Relaxed structures: Fm-3m Al(111) on Pm-3m VRh3(100)

15 cells of Al(111) on 7 of VRh3(100), with [01-1] along [012]; the film is strained by +0.3% and −3.5% in the plane and +1.5% along its normal. The learned potential PET-MAD placed the film on the substrate, for up to three pairs of terminations. DFT then relaxed up to 6 Å on each side of the interface, with the rest of the substrate held and the rest of the film rigid, and the same atoms of each slab alone.

The interface (Al90Rh84V28), relaxed in r2SCAN+rVV10:
202
Lattice="3.7693 7.5386 0 -11.3079 3.7693 0 0 0 40.32" pbc="T T F"
Rh -1.892 1.884 6.824
Rh -9.431 5.654 6.824
Rh -5.661 5.654 6.824
Rh -1.892 5.654 6.824
Rh 1.877 5.654 6.824
Rh -5.661 9.423 6.824
Rh -1.892 9.423 6.824
V -11.3 3.767 7.03
V -7.531 3.767 7.03
V -3.761 3.767 7.03
V 0.008 3.767 7.03
V -7.531 7.536 7.03
V -3.761 7.536 7.03
V 0.008 7.536 7.03
Rh -3.771 1.882 8.716
Rh -0.002 1.882 8.716
Rh -9.425 3.768 8.717
Rh -5.656 3.768 8.717
Rh -1.887 3.768 8.717
Rh 1.883 3.768 8.717
Rh -7.54 5.651 8.716
Rh -3.771 5.651 8.716
Rh -0.002 5.651 8.716
Rh -5.656 7.537 8.717
Rh -1.887 7.537 8.717
Rh 1.883 7.537 8.717
Rh -7.54 9.42 8.716
Rh -3.771 9.42 8.716
Rh -1.886 1.884 10.617
Rh -9.425 5.653 10.617
Rh -5.656 5.653 10.617
Rh -1.886 5.653 10.617
Rh 1.883 5.653 10.617
Rh -5.656 9.422 10.617
Rh -1.886 9.422 10.617
V 0.001 0 10.691
V -7.538 3.769 10.691
V -3.768 3.769 10.691
V 0.001 3.769 10.691
V -7.538 7.538 10.691
V -3.768 7.538 10.691
V 0.001 7.538 10.691
Rh -3.769 1.885 12.496
Rh 0 1.885 12.496
Rh -9.423 3.769 12.496
Rh -5.654 3.769 12.496
Rh -1.885 3.769 12.496
Rh 1.885 3.769 12.496
Rh -7.539 5.654 12.496
Rh -3.769 5.654 12.496
Rh 0 5.654 12.496
Rh -5.654 7.539 12.496
Rh -1.885 7.539 12.496
Rh 1.885 7.539 12.496
Rh -7.539 9.423 12.496
Rh -3.769 9.423 12.496
V 0 0 14.381
Rh -5.654 1.885 14.381
Rh -1.885 1.885 14.381
V -7.539 3.769 14.381
V -3.769 3.769 14.381
V 0 3.769 14.381
Rh -9.423 5.654 14.381
Rh -5.654 5.654 14.381
Rh -1.885 5.654 14.381
Rh 1.885 5.654 14.381
V -7.539 7.539 14.381
V -3.769 7.539 14.381
V 0 7.539 14.381
Rh -5.654 9.423 14.381
Rh -3.762 1.893 16.244
Rh -0.004 1.88 16.229
Rh -9.432 3.762 16.236
Rh -5.649 3.767 16.227
Rh -1.877 3.776 16.248
Rh 1.875 3.761 16.248
Rh -7.548 5.646 16.238
Rh -3.759 5.661 16.231
Rh -0.001 5.656 16.232
Rh -5.661 7.54 16.232
Rh -1.871 7.547 16.241
Rh 1.884 7.539 16.247
Rh -7.543 9.42 16.241
Rh -3.77 9.422 16.235
Rh -5.653 1.904 18.133
Rh -1.857 1.888 18.137
Rh -9.467 5.611 18.138
Rh -5.646 5.645 18.081
Rh -1.857 5.686 18.14
Rh 1.858 5.652 18.128
V -3.755 7.562 18.148
Rh -5.653 9.421 18.133
V -7.548 3.733 18.167
V -3.755 3.815 18.189
V -0.005 3.764 18.16
V -7.568 7.516 18.162
V 3.761 7.527 18.185
V 0.017 7.556 18.18
Rh -5.654 3.834 19.949
Rh -7.564 5.628 19.913
Rh -5.674 7.488 19.899
Rh -3.74 1.948 19.991
Rh 1.854 3.733 19.999
Rh -1.86 3.799 20.017
Rh -3.753 5.715 19.969
Rh 0.013 5.663 20.038
Rh 1.877 7.547 20.033
Rh -1.851 7.59 20.007
Rh -7.59 9.376 19.985
Rh -3.756 9.392 20.029
Rh 0.002 1.86 20.053
Rh -9.42 3.691 20.069
Al -1.903 1.943 21.736
Al -5.393 2.287 21.738
Al -9.394 5.464 21.738
Al 1.846 5.642 21.73
Al -1.801 5.719 21.699
Al -7.683 7.377 21.745
Al 3.733 7.482 21.733
Al -0.003 7.625 21.736
Al -5.892 9.095 21.653
Al 0.048 3.708 21.79
Al -3.688 4.048 21.786
Al -6.573 4.925 22.041
Al -4.888 6.535 22.068
Al -3.076 8.027 22.12
Al -7.949 3.038 22.163
Al -3.586 2.344 24.115
Al 1.714 7.642 24.077
Al -8.05 9.186 24.123
Al -0.821 2.611 24.216
Al -10.577 4.164 24.24
Al -5.048 4.628 24.249
Al -2.34 4.843 24.207
Al 0.438 5.15 24.175
Al -9.342 6.702 24.159
Al -6.586 6.904 24.229
Al -1.098 7.369 24.206
Al -6.335 2.118 24.282
Al -7.836 4.426 24.342
Al -5.326 9.399 24.267
Al -3.842 7.118 24.393
Al -2.144 1.683 26.55
Al 0.62 1.935 26.55
Al -9.18 3.442 26.55
Al -6.416 3.694 26.55
Al -3.652 3.945 26.55
Al -0.888 4.196 26.55
Al 1.876 4.447 26.55
Al -7.924 5.955 26.55
Al -5.16 6.207 26.55
Al -2.396 6.458 26.55
Al 0.369 6.709 26.55
Al 3.133 6.96 26.55
Al -6.667 8.468 26.55
Al -3.903 8.719 26.55
Al -1.139 8.971 26.55
Al -0.72 1.013 28.881
Al -7.756 2.772 28.881
Al -4.992 3.024 28.881
Al -2.228 3.275 28.881
Al 0.536 3.526 28.881
Al -9.264 5.034 28.881
Al -6.5 5.285 28.881
Al -3.736 5.537 28.881
Al -0.972 5.788 28.881
Al 1.793 6.039 28.881
Al -8.008 7.547 28.881
Al -5.244 7.798 28.881
Al -2.479 8.049 28.881
Al 0.285 8.301 28.881
Al -6.751 10.06 28.881
Al -6.303 2.103 31.207
Al -3.538 2.355 31.207
Al -0.774 2.606 31.207
Al -10.574 4.114 31.207
Al -7.81 4.365 31.207
Al -5.046 4.616 31.207
Al -2.282 4.867 31.207
Al 0.482 5.119 31.207
Al -9.318 6.626 31.207
Al -6.554 6.878 31.207
Al -3.79 7.129 31.207
Al -1.026 7.38 31.207
Al 1.738 7.632 31.207
Al -8.062 9.139 31.207
Al -5.298 9.391 31.207
Al -2.103 1.681 33.551
Al 0.661 1.933 33.551
Al -9.139 3.44 33.551
Al -6.375 3.692 33.551
Al -3.61 3.943 33.551
Al -0.846 4.194 33.551
Al 1.918 4.446 33.551
Al -7.882 5.953 33.551
Al -5.118 6.205 33.551
Al -2.354 6.456 33.551
Al 0.41 6.707 33.551
Al 3.174 6.958 33.551
Al -6.626 8.466 33.551
Al -3.862 8.717 33.551
Al -1.098 8.969 33.551

The strained slab of Fm-3m Al(111) alone (Al90), relaxed in r2SCAN+rVV10:
90
Lattice="3.7693 7.5386 0 -11.3079 3.7693 0 0 0 25.6" pbc="T T F"
Al -0.78 1.018 6.964
Al -7.816 2.777 6.964
Al -5.052 3.028 6.964
Al -2.288 3.279 6.964
Al 0.476 3.531 6.964
Al -9.324 5.038 6.964
Al -6.559 5.29 6.964
Al -3.795 5.541 6.964
Al -1.031 5.792 6.964
Al 1.733 6.044 6.964
Al -8.067 7.551 6.964
Al -5.303 7.803 6.964
Al -2.539 8.054 6.964
Al 0.225 8.305 6.964
Al -6.811 10.064 6.964
Al -3.61 2.361 9.309
Al -0.846 2.613 9.309
Al -10.646 4.12 9.309
Al -7.882 4.372 9.309
Al -5.118 4.623 9.309
Al -2.354 4.874 9.309
Al 0.41 5.126 9.309
Al -9.39 6.633 9.309
Al -6.625 6.885 9.309
Al -3.861 7.136 9.309
Al -1.097 7.387 9.309
Al 1.667 7.638 9.309
Al -8.133 9.146 9.309
Al -5.369 9.398 9.309
Al -2.605 9.649 9.309
Al -2.161 1.7 11.634
Al 0.604 1.951 11.634
Al -9.197 3.459 11.634
Al -6.432 3.71 11.634
Al -3.668 3.961 11.634
Al -0.904 4.213 11.634
Al 1.86 4.464 11.634
Al -7.94 5.972 11.634
Al -5.176 6.223 11.634
Al -2.412 6.474 11.634
Al 0.352 6.726 11.634
Al 3.116 6.977 11.634
Al -6.684 8.485 11.634
Al -3.92 8.736 11.634
Al -1.155 8.987 11.634
Al -0.737 1.03 13.966
Al -7.773 2.789 13.966
Al -5.008 3.04 13.966
Al -2.244 3.291 13.966
Al 0.52 3.543 13.966
Al -9.28 5.05 13.966
Al -6.516 5.302 13.966
Al -3.752 5.553 13.966
Al -0.988 5.804 13.966
Al 1.776 6.055 13.966
Al -8.024 7.563 13.966
Al -5.26 7.814 13.966
Al -2.496 8.066 13.966
Al 0.269 8.317 13.966
Al -6.768 10.076 13.966
Al -6.319 2.12 16.292
Al -3.555 2.371 16.292
Al -0.791 2.622 16.292
Al -10.591 4.13 16.292
Al -7.827 4.381 16.292
Al -5.062 4.633 16.292
Al -2.298 4.884 16.292
Al 0.466 5.135 16.292
Al -9.334 6.643 16.292
Al -6.57 6.894 16.292
Al -3.806 7.146 16.292
Al -1.042 7.397 16.292
Al 1.722 7.648 16.292
Al -8.078 9.156 16.292
Al -5.314 9.407 16.292
Al -2.119 1.698 18.636
Al 0.645 1.949 18.636
Al -9.155 3.457 18.636
Al -6.391 3.708 18.636
Al -3.627 3.959 18.636
Al -0.863 4.211 18.636
Al 1.902 4.462 18.636
Al -7.899 5.97 18.636
Al -5.134 6.221 18.636
Al -2.37 6.472 18.636
Al 0.394 6.723 18.636
Al 3.158 6.975 18.636
Al -6.642 8.482 18.636
Al -3.878 8.734 18.636
Al -1.114 8.985 18.636

The interface (Al90Rh84V28), relaxed in r2SCAN+rVV10:
202
Lattice="3.7693 7.5386 0 -11.3079 3.7693 0 0 0 40.32" pbc="T T F"
Rh -3.768 1.886 6.853
Rh 0.001 1.886 6.853
Rh -9.421 3.769 6.853
Rh -5.652 3.769 6.853
Rh -1.882 3.769 6.853
Rh -7.538 5.655 6.853
Rh -3.769 5.655 6.853
Rh 0.001 5.655 6.853
Rh -9.421 7.538 6.853
Rh -5.652 7.538 6.853
Rh -1.882 7.538 6.853
Rh 1.887 7.538 6.853
Rh -7.538 9.425 6.853
Rh -3.768 9.425 6.853
V -11.304 3.771 8.54
V -7.535 3.771 8.54
V -3.765 3.771 8.54
V 0.004 3.771 8.54
V -7.535 7.54 8.54
V -3.765 7.54 8.54
V 0.004 7.54 8.54
Rh -1.888 1.884 8.628
Rh -9.427 5.654 8.628
Rh -5.657 5.654 8.628
Rh -1.888 5.654 8.628
Rh 1.881 5.654 8.628
Rh -5.657 9.423 8.628
Rh -1.888 9.423 8.628
Rh -3.77 1.884 10.51
Rh -0.001 1.884 10.51
Rh -9.426 3.769 10.51
Rh -5.656 3.769 10.51
Rh -1.887 3.769 10.51
Rh 1.882 3.769 10.51
Rh -7.539 5.654 10.51
Rh -3.77 5.654 10.51
Rh -0.001 5.654 10.51
Rh -5.656 7.539 10.51
Rh -1.887 7.539 10.51
Rh 1.882 7.539 10.51
Rh -7.539 9.423 10.51
Rh -3.77 9.423 10.51
V 0 0 12.351
Rh -5.654 1.885 12.351
Rh -1.885 1.885 12.351
V -7.539 3.769 12.351
V -3.769 3.769 12.351
V 0 3.769 12.351
Rh -9.423 5.654 12.351
Rh -5.654 5.654 12.351
Rh -1.885 5.654 12.351
Rh 1.885 5.654 12.351
V -7.539 7.539 12.351
V -3.769 7.539 12.351
V 0 7.539 12.351
Rh -5.654 9.423 12.351
Rh -3.769 1.885 14.235
Rh 0 1.885 14.235
Rh -9.423 3.769 14.235
Rh -5.654 3.769 14.235
Rh -1.885 3.769 14.235
Rh 1.885 3.769 14.235
Rh -7.539 5.654 14.235
Rh -3.769 5.654 14.235
Rh 0 5.654 14.235
Rh -5.654 7.539 14.235
Rh -1.885 7.539 14.235
Rh 1.885 7.539 14.235
Rh -7.539 9.423 14.235
Rh -3.769 9.423 14.235
V -11.303 3.768 16.038
V -7.535 3.772 16.046
V -3.771 3.771 16.049
V 0.006 3.768 16.041
V -7.549 7.54 16.042
V -3.755 7.532 16.047
Rh -5.656 1.885 16.13
Rh -1.894 1.898 16.125
Rh -5.643 5.634 16.128
Rh -9.428 5.652 16.107
Rh -1.879 5.653 16.124
Rh 1.866 5.659 16.116
V -0.013 7.547 16.053
Rh -5.642 9.418 16.109
Rh 0.013 1.913 18.017
Rh -5.669 3.732 18.039
Rh -9.46 3.758 18.01
Rh -1.858 3.794 18.011
Rh -7.556 5.624 18.001
Rh -9.405 7.542 18.021
Rh -5.682 7.524 17.993
Rh -1.886 7.533 17.978
Rh 1.912 7.56 17.999
Rh -7.541 9.416 17.978
Rh -3.784 1.882 18.068
Rh -3.748 5.659 18.053
Rh -0.011 5.68 18.059
Rh -3.768 9.383 18.052
V -7.601 3.699 19.637
V -3.721 3.799 19.639
V -0.037 0.029 19.698
V 0.028 3.849 19.686
V -7.515 7.497 19.708
V -3.933 7.525 19.733
V 0.153 7.549 19.721
Rh -5.698 5.598 19.942
Rh -1.831 1.976 19.974
Rh -9.415 5.645 19.966
Rh 1.971 5.644 19.953
Rh -5.757 9.435 19.973
Rh -1.909 9.034 20.212
Rh -1.868 6.03 20.292
Al -5.752 3.529 21.453
Al -0.03 2.069 21.69
Al -3.531 2.308 21.748
Al -9.673 3.88 21.701
Al -1.722 4.044 21.697
Al -7.5 5.397 21.681
Al -9.209 7.369 21.73
Al 1.975 7.634 21.729
Al -4.009 5.266 21.774
Al 0.363 5.482 21.763
Al -5.754 7.431 21.751
Al -7.562 9.381 21.751
Al -4.085 9.673 21.761
Al -3.081 7.487 22.145
Al -0.706 7.657 22.139
Al -1.533 1.952 24.089
Al -8.543 3.759 24.136
Al -5.786 4.014 24.083
Al -10.076 5.986 24.137
Al -7.565 11.025 24.056
Al -3.017 4.21 24.172
Al -0.308 4.445 24.18
Al -7.309 6.285 24.165
Al -4.544 6.49 24.208
Al 0.964 6.961 24.204
Al -8.843 8.519 24.159
Al -6.054 8.785 24.157
Al -4.297 1.744 24.263
Al -1.794 6.72 24.329
Al -3.278 9.059 24.27
Al -2.857 1.048 26.499
Al -0.093 1.299 26.499
Al -7.128 3.058 26.499
Al -4.364 3.309 26.499
Al -1.6 3.561 26.499
Al 1.164 3.812 26.499
Al -8.636 5.32 26.499
Al -5.872 5.571 26.499
Al -3.108 5.822 26.499
Al -0.344 6.074 26.499
Al 2.42 6.325 26.499
Al -7.38 7.833 26.499
Al -4.616 8.084 26.499
Al -1.851 8.335 26.499
Al -6.123 10.345 26.499
Al -5.705 2.388 28.83
Al -2.94 2.639 28.83
Al -0.176 2.891 28.83
Al -9.976 4.398 28.83
Al -7.212 4.649 28.83
Al -4.448 4.901 28.83
Al -1.684 5.152 28.83
Al 1.08 5.403 28.83
Al -8.72 6.911 28.83
Al -5.956 7.162 28.83
Al -3.192 7.414 28.83
Al -0.428 7.665 28.83
Al 2.337 7.916 28.83
Al -7.464 9.424 28.83
Al -4.699 9.675 28.83
Al -4.251 1.719 31.156
Al -1.487 1.97 31.156
Al -8.523 3.729 31.156
Al -5.759 3.981 31.156
Al -2.994 4.232 31.156
Al -0.23 4.483 31.156
Al -10.03 5.991 31.156
Al -7.266 6.242 31.156
Al -4.502 6.494 31.156
Al -1.738 6.745 31.156
Al 1.026 6.996 31.156
Al -8.774 8.504 31.156
Al -6.01 8.755 31.156
Al -3.246 9.006 31.156
Al -7.518 11.017 31.156
Al -2.815 1.046 33.5
Al -0.051 1.297 33.5
Al -7.087 3.056 33.5
Al -4.323 3.307 33.5
Al -1.559 3.559 33.5
Al 1.205 3.81 33.5
Al -8.595 5.317 33.5
Al -5.83 5.569 33.5
Al -3.066 5.82 33.5
Al -0.302 6.071 33.5
Al 2.462 6.323 33.5
Al -7.338 7.83 33.5
Al -4.574 8.082 33.5
Al -1.81 8.333 33.5
Al -6.082 10.343 33.5
